Relaxed surfaces of SrPoO3 (P212121)

Miller indices refer to the conventional cell with roughly a = 6.4 Å, b = 6.0 Å, c = 8.7 Å. A slab's termination, or an adsorbate's site, needn't be the most stable one. Unless it was free, the lattice is the bulk crystal's, which may come from another functional.

A (110) slab (36 O, 12 Po and 12 Sr atoms), relaxed in r2SCAN with the first 28 atoms held:
60
Lattice="8.7155 0 0 0 8.7489 0 0 0 29.1384" pbc="T T F"
O 7.833 2.889 12.047
O 1.962 4.646 12.141
Po 5.564 6.539 12.234
Po 1.324 6.584 12.344
Po 1.008 2.21 12.448
Po 5.483 2.165 12.557
O 0.37 0.271 12.651
O 3.215 7.264 12.744
O 3.506 1.722 12.961
O 5.325 4.103 13.207
Sr 7.667 4.487 14.219
O 6.016 1.485 14.415
O 0.743 2.653 14.448
Sr 3.135 4.262 14.405
O 0.98 5.86 14.723
O 6.252 7.027 14.691
Sr 3.861 8.636 14.733
Sr 8.045 0.113 14.92
O 1.671 8.478 15.931
O 3.49 6.096 16.177
O 3.781 2.889 16.394
O 6.626 4.646 16.488
Po 1.513 6.539 16.581
Po 5.988 6.584 16.691
Po 5.672 2.21 16.795
Po 1.432 2.165 16.904
O 5.034 0.271 16.998
O 7.879 7.264 17.091
Po 1.161 2.142 8.247
Po 5.497 2.115 8.247
O 3.269 2.32 8.394
O 7.634 2.082 8.615
O 1.023 4.003 8.873
O 5.451 0.386 9.146
O 5.398 3.378 9.786
Sr 3.162 4.665 9.93
O 1.216 1.178 9.984
Sr 7.634 4.336 10.074
O 4.866 6.349 10.361
O 1.594 6.89 10.359
Sr 7.729 8.68 10.42
Sr 3.463 8.583 10.491
O 7.535 6.225 11.654
O 5.754 8.557 11.977
O 1.242 4.183 17.161
O 8.177 1.851 17.485
Sr 3.533 4.209 18.647
Sr 7.982 4.306 18.718
O 2.13 1.975 18.777
O 5.402 2.516 18.779
Sr 8.078 8.711 19.064
Sr 3.834 0.291 19.209
O 5.78 5.553 19.154
O 1.598 7.752 19.353
O 1.544 4.761 19.993
O 5.973 8.378 20.265
O 8.077 6.457 20.523
O 3.727 6.694 20.744
Po 1.499 6.49 20.891
Po 5.835 6.517 20.892

A (001) slab (24 O, 8 Po and 8 Sr atoms), relaxed in r2SCAN:
40
Lattice="5.9423 0 0 0 6.3756 0 0 0 32.9426" pbc="T T F"
Po 3.042 4.808 7.652
O 4.506 3.615 8.148
O 3.874 0.054 8.388
O 1.96 4.246 9.214
Sr 5.733 5.255 9.759
Sr 3.236 1.968 9.864
O 0.969 1.047 10.274
O 4.65 3.718 11.43
O 4.181 0.231 11.472
Po 3.096 4.925 12.026
Po 0.258 1.547 12.09
O 1.816 2.845 12.606
O 1.191 6.335 12.966
O 3.69 5.123 13.94
Sr 0.169 4.436 14.222
Sr 2.934 1.277 14.364
O 5.288 2.039 14.541
O 1.876 3.025 15.804
O 1.157 5.819 16.121
Po 5.826 1.678 16.47
Po 2.855 4.698 16.473
O 4.128 0.557 16.822
O 4.848 3.35 17.139
O 2.317 4.337 18.401
Sr 5.906 5.099 18.578
Sr 3.14 1.939 18.721
O 0.718 1.253 19.003
O 4.162 0.041 19.977
O 4.787 3.53 20.337
Po 0.125 1.451 20.916
Po 3.23 4.829 20.853
O 1.679 2.658 21.513
O 1.21 6.145 21.471
O 3.94 5.328 22.669
Sr 0.265 4.408 23.078
Sr 2.762 1.121 23.184
O 4.931 2.13 23.729
O 0.903 6.322 24.555
O 1.535 2.761 24.794
Po 0.071 1.568 25.291

A (100) slab (24 O, 8 Po and 8 Sr atoms), relaxed in r2SCAN with the first 16 atoms held:
40
Lattice="5.9423 0 0 0 8.7489 0 0 0 28.4367" pbc="T T F"
Sr 2.843 4.262 12.247
O 0.729 8.478 12.216
Po 0.146 6.539 12.544
Po 5.797 2.165 12.705
O 5.213 4.103 13.033
Sr 3.099 8.636 13.002
O 1.789 6.096 13.715
O 1.829 2.889 14.076
O 4.8 1.485 14.361
O 4.76 7.027 14.722
O 2.242 0.271 15.404
Sr 0.128 4.487 15.435
Po 2.825 2.21 15.732
Po 3.117 6.584 15.893
Sr 5.815 0.113 16.19
O 3.7 4.646 16.22
O 0.842 2.312 8.331
O 4.994 6.82 8.705
Po 2.584 2.12 9.298
Sr 5.901 4.435 9.324
O 2.383 0.102 9.473
Po 3.16 6.565 9.487
O 3.502 4.51 9.699
Sr 5.851 0.12 9.805
O 1.495 2.647 10.895
O 1.129 5.822 10.904
O 4.309 1.687 11.349
O 3.917 6.97 11.297
O 1.338 2.687 17.088
O 0.946 6.153 17.14
O 4.466 1.727 17.542
O 4.1 7.302 17.532
Sr 2.88 4.254 18.632
O 0.531 8.613 18.738
Po 0.189 6.558 18.949
O 5.354 4.272 18.964
Po 5.555 2.254 19.139
Sr 2.93 8.689 19.113
O 2.023 6.304 19.732
O 3.813 2.063 20.105

A (011) slab (36 O, 12 Po and 12 Sr atoms), relaxed in r2SCAN:
60
Lattice="6.3756 0 0 0 10.5761 0 0 0 31.0937" pbc="T T F"
O 1.342 3.124 8.133
Po 1.537 5.071 8.374
O 2.025 7.419 8.874
Sr 1.844 1.324 9.537
O 0.319 9.982 9.536
O 6.314 5.315 9.58
Sr 4.403 7.057 9.669
O 2.902 4.914 9.865
O 3.301 9.743 9.985
Po 1.613 8.707 10.389
Po 4.883 3.377 10.592
O 0.075 2.17 11.079
O 3.579 2.021 11.386
O 5.855 7.666 11.537
Sr 5.122 10.438 11.488
Sr 1.231 5.495 11.896
O 3.036 7.168 11.965
O 5.144 4.509 12.223
O 1.182 10.44 12.546
Po 1.496 1.776 13.131
Po 4.699 7.118 13.134
O 4.407 9.066 13.644
O 2.062 4.268 13.918
O 0.547 6.739 14.307
Sr 1.918 8.872 14.278
O 6.266 1.798 14.386
Sr 4.423 3.469 14.449
O 2.736 1.269 14.709
O 3.346 6.668 15.143
Po 1.688 5.528 15.514
Po 4.875 0.04 15.579
O 0.158 9.476 15.951
O 5.924 4.299 16.385
Sr 1.235 2.098 16.644
O 3.078 3.77 16.708
Sr 5.106 7.272 16.816
O 3.735 9.405 16.787
O 5.25 1.299 17.176
O 1.219 7.078 17.45
Po 4.683 3.792 17.963
Po 1.511 9.027 17.96
O 4.37 5.704 18.547
O 1.956 1.059 18.871
O 6.224 8.976 19.129
Sr 4.419 0.073 19.197
Sr 1.935 5.706 19.605
O 2.667 8.478 19.557
O 0.392 3.547 19.708
O 3.263 3.398 20.014
Po 1.695 2.191 20.502
Po 4.801 7.437 20.705
O 0.113 6.401 21.109
O 6.089 0.654 21.228
Sr 1.216 9.087 21.425
O 3.127 0.253 21.514
Sr 5.031 4.244 21.557
O 3.506 6.162 21.558
O 5.213 8.725 22.219
Po 4.725 0.497 22.72
O 4.53 2.444 22.961
